Relaxed structures: Fm-3m NaBr(110) on Ia-3d Y3Al5O12(100)

6 cells of NaBr(110) on 1 of Y3Al5O12(100), with [001] along [001]; the film is strained by +1.7% and −4.1% in the plane and +1.8% along its normal. The learned potential PET-MAD placed the film on the substrate, for up to three pairs of terminations. DFT then relaxed up to 6 Å on each side of the interface, with the rest of the substrate held and the rest of the film rigid, and the same atoms of each slab alone.

The interface (70 Al, 54 Br, 54 Na, 168 O and 42 Y atoms), relaxed in r2SCAN+rVV10:
388
Lattice="11.9803 0 0 0 11.9803 0 0 0 53.76" pbc="T T F"
O 3.439 8.163 6.779
Y 3.051 6.218 7.06
O 6.467 0.231 7.319
O 0.71 5.678 7.366
O 5.258 6.114 7.426
Al 8.243 7.058 7.435
O 7.055 8.278 7.699
O 9.736 7.795 7.874
O 10.672 3.393 8.025
O 8.181 5.45 7.978
O 1.259 9.338 7.961
O 4.756 2.677 8.121
O 2.216 1.452 8.273
Al 3.095 9.035 8.258
Al 6.03 1.472 8.388
O 3.797 10.694 8.372
Al 11.917 4.566 8.5
Al 5.759 7.373 8.535
Y 0.175 7.465 8.521
Y 6.052 10.543 8.456
Y 5.931 4.468 8.639
Y 0.064 1.6 8.71
O 7.38 2.679 8.806
Al 9.174 2.773 8.781
Al 3.051 2.941 8.784
O 9.759 1.133 8.947
O 3.469 4.728 8.9
Al 9.351 9.175 8.95
O 2.385 7.197 8.997
O 8.444 10.629 8.984
O 1.111 3.478 9.268
O 4.723 8.543 9.273
Al 0.687 10.15 9.344
O 11.034 9.409 9.474
O 11.26 5.708 9.738
Y 3.119 0.079 9.847
O 5.476 0.472 9.802
O 6.52 6.376 9.842
O 0.582 11.776 9.817
Al 9.02 11.941 9.997
Al 2.938 5.939 10.076
Y 8.964 5.95 10.094
O 9.313 3.623 10.398
O 8.681 8.306 10.4
O 2.216 9.74 10.36
O 3.353 2.392 10.477
O 11.594 1.82 11.022
O 5.647 4.16 10.973
O 6.375 10.197 10.968
O 0.379 7.727 11.056
O 7.821 0.639 11.177
O 4.16 6.527 11.222
O 10.181 11.38 11.248
O 1.749 5.366 11.253
Al 5.993 0 11.532
Y 4.468 9.026 11.484
Al 0 0.039 11.625
Y 1.491 2.988 11.627
Al 4.508 2.977 11.636
Y 7.472 2.958 11.646
Al 10.475 3.022 11.619
Al 5.955 6.003 11.577
Al 11.968 5.985 11.584
Al 7.481 8.982 11.583
Y 10.499 8.947 11.725
Al 1.444 8.953 11.713
O 4.196 11.361 11.918
O 1.763 0.623 11.996
O 7.78 5.383 11.952
O 10.187 6.591 11.973
O 11.581 4.232 12.217
O 6.319 7.794 12.196
O 5.641 1.784 12.257
O 0.322 10.181 12.276
O 9.354 2.389 12.81
O 3.363 3.601 12.81
O 2.627 8.379 12.81
O 8.617 9.591 12.81
Al 2.995 0 13.095
Y 8.985 0 13.095
Y 2.995 5.99 13.095
Al 8.985 5.99 13.095
O 11.374 0.368 13.38
O 5.384 5.622 13.38
O 0.606 6.359 13.38
O 6.596 11.612 13.38
O 1.213 2.627 13.987
O 7.203 3.363 13.987
O 10.768 8.617 13.987
O 4.777 9.354 13.987
O 3.601 1.213 14.224
O 9.591 4.777 14.224
O 8.379 7.203 14.224
O 2.389 10.768 14.224
Al 0 1.498 14.592
Y 5.99 1.498 14.592
Al 2.995 2.995 14.592
Al 8.985 2.995 14.592
Y 0 4.493 14.592
Al 5.99 4.493 14.592
Al 0 7.488 14.592
Y 5.99 7.488 14.592
Al 2.995 8.985 14.592
Al 8.985 8.985 14.592
Y 0 10.483 14.592
Al 5.99 10.483 14.592
O 8.379 1.213 14.961
O 2.389 4.777 14.961
O 3.601 7.203 14.961
O 9.591 10.768 14.961
O 10.768 2.627 15.198
O 4.777 3.363 15.198
O 1.213 8.617 15.198
O 7.203 9.354 15.198
O 0.606 0.368 15.805
O 6.596 5.622 15.805
O 11.374 6.359 15.805
O 5.384 11.612 15.805
Y 2.995 0 16.09
Al 8.985 0 16.09
Al 2.995 5.99 16.09
Y 8.985 5.99 16.09
O 2.627 2.389 16.375
O 8.617 3.601 16.375
O 9.354 8.379 16.375
O 3.363 9.591 16.375
O 6.359 1.782 16.982
O 0.368 4.208 16.982
O 5.622 7.772 16.982
O 11.612 10.198 16.982
O 10.198 0.606 17.219
O 4.208 5.384 17.219
O 1.782 6.596 17.219
O 7.772 11.374 17.219
Al 0 0 17.588
Al 5.99 0 17.588
Al 1.498 2.995 17.588
Y 4.493 2.995 17.588
Al 7.488 2.995 17.588
Y 10.483 2.995 17.588
Al 0 5.99 17.588
Al 5.99 5.99 17.588
Y 1.498 8.985 17.588
Al 4.493 8.985 17.588
Y 7.488 8.985 17.588
Al 10.483 8.985 17.588
O 4.208 0.606 17.956
O 10.198 5.384 17.956
O 7.772 6.596 17.956
O 1.782 11.374 17.956
O 0.368 1.782 18.194
O 6.359 4.208 18.194
O 11.612 7.772 18.194
O 5.622 10.198 18.194
O 8.617 2.389 18.8
O 2.627 3.601 18.8
O 3.363 8.379 18.8
O 9.354 9.591 18.8
Al 2.995 0 19.085
Y 8.985 0 19.085
Y 2.995 5.99 19.085
Al 8.985 5.99 19.085
O 6.596 0.368 19.37
O 0.606 5.622 19.37
O 5.384 6.359 19.37
O 11.374 11.612 19.37
O 4.777 2.627 19.977
O 10.768 3.363 19.977
O 7.203 8.617 19.977
O 1.213 9.354 19.977
O 2.389 1.213 20.214
O 8.379 4.777 20.214
O 9.591 7.203 20.214
O 3.601 10.768 20.214
Y 0 1.498 20.583
Al 5.99 1.498 20.583
Al 2.995 2.995 20.583
Al 8.985 2.995 20.583
Al 0 4.493 20.583
Y 5.99 4.493 20.583
Y 0 7.488 20.583
Al 5.99 7.488 20.583
Al 2.995 8.985 20.583
Al 8.985 8.985 20.583
Al 0 10.483 20.583
Y 5.99 10.483 20.583
O 9.591 1.213 20.951
O 3.601 4.777 20.951
O 2.389 7.203 20.951
O 8.379 10.768 20.951
O 7.203 2.627 21.189
O 1.213 3.363 21.189
O 4.777 8.617 21.189
O 10.768 9.354 21.189
O 5.384 0.368 21.795
O 11.374 5.622 21.795
O 6.596 6.359 21.795
O 0.606 11.612 21.795
Y 2.995 0 22.08
Al 8.985 0 22.08
Al 2.995 5.99 22.08
Y 8.985 5.99 22.08
O 3.363 2.389 22.365
O 9.354 3.601 22.365
O 8.617 8.379 22.365
O 2.627 9.591 22.365
O 5.636 4.197 22.922
O 0.337 7.766 22.938
O 11.628 1.773 22.981
O 6.356 10.192 22.957
O 7.78 0.608 23.211
O 1.776 5.382 23.222
O 4.212 6.6 23.198
O 10.207 11.402 23.23
Al 4.509 3.001 23.528
Y 7.483 2.997 23.548
Al 1.482 8.957 23.517
Al 0.024 0 23.568
Y 1.51 3.001 23.571
Al 10.492 2.986 23.552
Al 0.001 5.994 23.593
Al 5.968 5.987 23.573
Y 4.491 8.983 23.559
Al 7.493 8.994 23.595
Y 10.465 8.971 23.585
Al 5.983 11.969 23.563
O 7.762 5.358 23.936
O 1.785 0.589 23.992
O 10.177 6.545 23.957
O 4.197 11.407 23.969
O 0.384 10.197 24.128
O 5.627 1.793 24.155
O 11.606 4.179 24.213
O 6.347 7.79 24.2
O 3.383 3.593 24.72
O 2.616 8.335 24.692
O 9.373 2.345 24.759
O 8.633 9.646 24.782
Al 8.96 5.94 25.101
Y 8.988 11.946 25.101
Al 3.004 0.003 25.199
Y 2.996 5.995 25.202
O 5.371 5.59 25.315
O 6.599 11.632 25.314
O 0.528 6.382 25.36
O 11.359 0.299 25.456
O 10.807 8.705 25.877
O 7.177 3.349 25.952
O 4.719 9.512 26.049
O 1.211 2.48 26.062
O 3.632 1.281 26.244
O 8.422 7.214 26.157
O 2.363 10.673 26.188
O 9.445 4.742 26.32
Y 5.85 1.553 26.448
Al 3.04 3.047 26.426
Al 8.992 2.962 26.44
Al 2.941 8.906 26.392
Y 0.215 10.363 26.397
Y 0.016 4.508 26.534
Al 6.084 10.47 26.545
Al 11.851 1.526 26.596
Al 6.005 4.534 26.578
Y 5.96 7.475 26.55
Al 11.869 7.456 26.646
Al 8.985 8.974 26.654
O 2.252 4.651 26.798
O 3.723 7.332 26.87
O 8.274 1.349 27.019
O 1.223 8.53 27.096
O 7.184 9.244 27.067
O 10.69 2.671 27.202
O 4.759 3.422 27.21
O 9.267 10.84 27.152
O 6.648 5.682 27.717
O 11.37 6.198 27.807
O 6.266 11.697 27.866
Al 8.066 11.867 27.945
Y 8.926 6.291 28.124
O 9.721 8.283 28.19
Na 2.625 6.135 28.431
Br 0.366 0.222 28.64
Na 10.136 10.044 29.382
Na 5.313 4.172 29.555
Na 11.025 2.891 29.689
Br 8.315 3.733 29.738
Na 11.465 7.415 29.807
Br 1.84 3.675 29.878
Na 5.363 11.377 29.969
Br 7.478 7.65 30.276
Br 2.143 8.007 30.293
Br 8.327 11.869 30.286
Br 5.03 1.709 31.707
Br 10.907 5.638 31.979
Na 2.016 1.88 32.107
Br 4.908 5.553 32.086
Na 1.974 5.72 32.086
Br 10.961 9.622 32.054
Br 11.04 1.672 32.208
Na 8.05 1.928 32.2
Na 7.897 5.685 32.167
Br 4.944 9.783 32.214
Na 7.904 9.567 32.28
Na 1.979 9.684 32.388
Na 4.942 3.683 34.202
Na 10.988 3.719 34.219
Na 4.943 7.637 34.157
Na 10.938 7.628 34.182
Na 4.995 11.742 34.225
Br 7.967 11.732 34.201
Na 10.951 11.657 34.229
Br 1.996 11.781 34.209
Br 1.984 3.726 34.259
Br 7.946 3.732 34.282
Br 1.936 7.66 34.322
Br 7.961 7.66 34.324
Na 1.97 1.707 36.371
Br 4.965 1.707 36.371
Na 7.96 1.707 36.371
Br 10.955 1.707 36.371
Na 1.97 5.7 36.371
Br 4.965 5.7 36.371
Na 7.96 5.7 36.371
Br 10.955 5.7 36.371
Na 1.97 9.694 36.371
Br 4.965 9.694 36.371
Na 7.96 9.694 36.371
Br 10.955 9.694 36.371
Br 1.97 3.704 38.491
Na 4.965 3.704 38.491
Br 7.96 3.704 38.491
Na 10.955 3.704 38.491
Br 1.97 7.697 38.491
Na 4.965 7.697 38.491
Br 7.96 7.697 38.491
Na 10.955 7.697 38.491
Br 1.97 11.691 38.491
Na 4.965 11.691 38.491
Br 7.96 11.691 38.491
Na 10.955 11.691 38.491
Na 1.97 1.707 40.611
Br 4.965 1.707 40.611
Na 7.96 1.707 40.611
Br 10.955 1.707 40.611
Na 1.97 5.7 40.611
Br 4.965 5.7 40.611
Na 7.96 5.7 40.611
Br 10.955 5.7 40.611
Na 1.97 9.694 40.611
Br 4.965 9.694 40.611
Na 7.96 9.694 40.611
Br 10.955 9.694 40.611
Br 1.967 3.705 42.749
Na 4.963 3.701 42.698
Br 7.957 3.705 42.749
Na 10.953 3.701 42.698
Br 1.967 7.699 42.749
Na 4.963 7.694 42.698
Br 7.957 7.699 42.749
Na 10.953 7.694 42.698
Br 1.967 11.692 42.749
Na 4.963 11.688 42.698
Br 7.957 11.692 42.749
Na 10.953 11.688 42.698
Br 4.962 1.705 44.817
Br 10.952 1.705 44.817
Br 4.962 5.698 44.817
Br 10.952 5.698 44.817
Br 4.962 9.691 44.817
Br 10.952 9.691 44.817
Na 1.97 1.715 44.935
Na 7.961 1.715 44.935
Na 1.97 5.708 44.935
Na 7.961 5.708 44.935
Na 1.97 9.701 44.935
Na 7.961 9.701 44.935
Na 4.965 3.698 46.804
Na 10.955 3.698 46.804
Na 4.965 7.691 46.804
Na 10.955 7.691 46.804
Na 4.965 11.685 46.804
Na 10.955 11.685 46.804
Br 1.966 3.71 47.016
Br 7.957 3.71 47.016
Br 1.966 7.704 47.016
Br 7.957 7.704 47.016
Br 1.966 11.697 47.016
Br 7.957 11.697 47.016

The strained slab of Fm-3m NaBr(110) alone (54 Br and 54 Na atoms), relaxed in r2SCAN+rVV10:
108
Lattice="11.9803 0 0 0 11.9803 0 0 0 30.24" pbc="T T F"
Br 1.959 3.679 6.597
Br 7.949 3.679 6.596
Br 1.942 7.673 6.599
Br 7.928 7.673 6.597
Br 1.968 11.667 6.598
Br 7.96 11.667 6.599
Na 4.95 3.685 6.801
Na 10.941 3.681 6.805
Na 4.921 7.676 6.807
Na 10.908 7.677 6.803
Na 4.967 11.67 6.804
Na 10.957 11.671 6.806
Na 1.965 1.688 8.672
Na 7.953 1.687 8.675
Na 1.951 5.68 8.668
Na 7.936 5.677 8.668
Na 1.956 9.671 8.67
Na 7.945 9.673 8.671
Br 4.956 1.687 8.793
Br 10.944 1.686 8.795
Br 4.944 5.679 8.794
Br 10.932 5.679 8.791
Br 4.949 9.674 8.794
Br 10.938 9.672 8.793
Br 1.953 3.682 10.866
Na 4.945 3.683 10.912
Br 7.943 3.681 10.866
Na 10.938 3.684 10.91
Br 1.954 7.674 10.867
Na 4.951 7.676 10.912
Br 7.946 7.674 10.866
Na 10.94 7.675 10.91
Br 1.955 11.668 10.867
Na 4.951 11.67 10.911
Br 7.945 11.668 10.867
Na 10.944 11.669 10.911
Na 1.956 1.685 12.999
Br 4.951 1.685 12.999
Na 7.946 1.685 12.999
Br 10.941 1.685 12.999
Na 1.956 5.678 12.999
Br 4.951 5.678 12.999
Na 7.946 5.678 12.999
Br 10.941 5.678 12.999
Na 1.956 9.672 12.999
Br 4.951 9.672 12.999
Na 7.946 9.672 12.999
Br 10.941 9.672 12.999
Br 1.956 3.682 15.119
Na 4.951 3.682 15.119
Br 7.946 3.682 15.119
Na 10.941 3.682 15.119
Br 1.956 7.675 15.119
Na 4.951 7.675 15.119
Br 7.946 7.675 15.119
Na 10.941 7.675 15.119
Br 1.956 11.668 15.119
Na 4.951 11.668 15.119
Br 7.946 11.668 15.119
Na 10.941 11.668 15.119
Na 1.956 1.685 17.239
Br 4.951 1.685 17.239
Na 7.946 1.685 17.239
Br 10.941 1.685 17.239
Na 1.956 5.678 17.239
Br 4.951 5.678 17.239
Na 7.946 5.678 17.239
Br 10.941 5.678 17.239
Na 1.956 9.672 17.239
Br 4.951 9.672 17.239
Na 7.946 9.672 17.239
Br 10.941 9.672 17.239
Na 4.949 3.679 19.326
Na 10.939 3.679 19.326
Na 4.949 7.672 19.326
Na 10.939 7.672 19.326
Na 4.949 11.666 19.326
Na 10.939 11.666 19.326
Br 1.953 3.683 19.377
Br 7.943 3.683 19.377
Br 1.953 7.677 19.377
Br 7.943 7.677 19.377
Br 1.953 11.67 19.377
Br 7.943 11.67 19.377
Br 4.948 1.682 21.446
Br 10.938 1.682 21.446
Br 4.948 5.676 21.446
Br 10.938 5.676 21.446
Br 4.948 9.669 21.446
Br 10.938 9.669 21.446
Na 1.956 1.692 21.563
Na 7.947 1.692 21.563
Na 1.956 5.686 21.563
Na 7.947 5.686 21.563
Na 1.956 9.679 21.563
Na 7.947 9.679 21.563
Na 4.951 3.676 23.433
Na 10.941 3.676 23.433
Na 4.951 7.669 23.433
Na 10.941 7.669 23.433
Na 4.951 11.663 23.433
Na 10.941 11.663 23.433
Br 1.952 3.688 23.644
Br 7.943 3.688 23.644
Br 1.952 7.682 23.644
Br 7.943 7.682 23.644
Br 1.952 11.675 23.644
Br 7.943 11.675 23.644
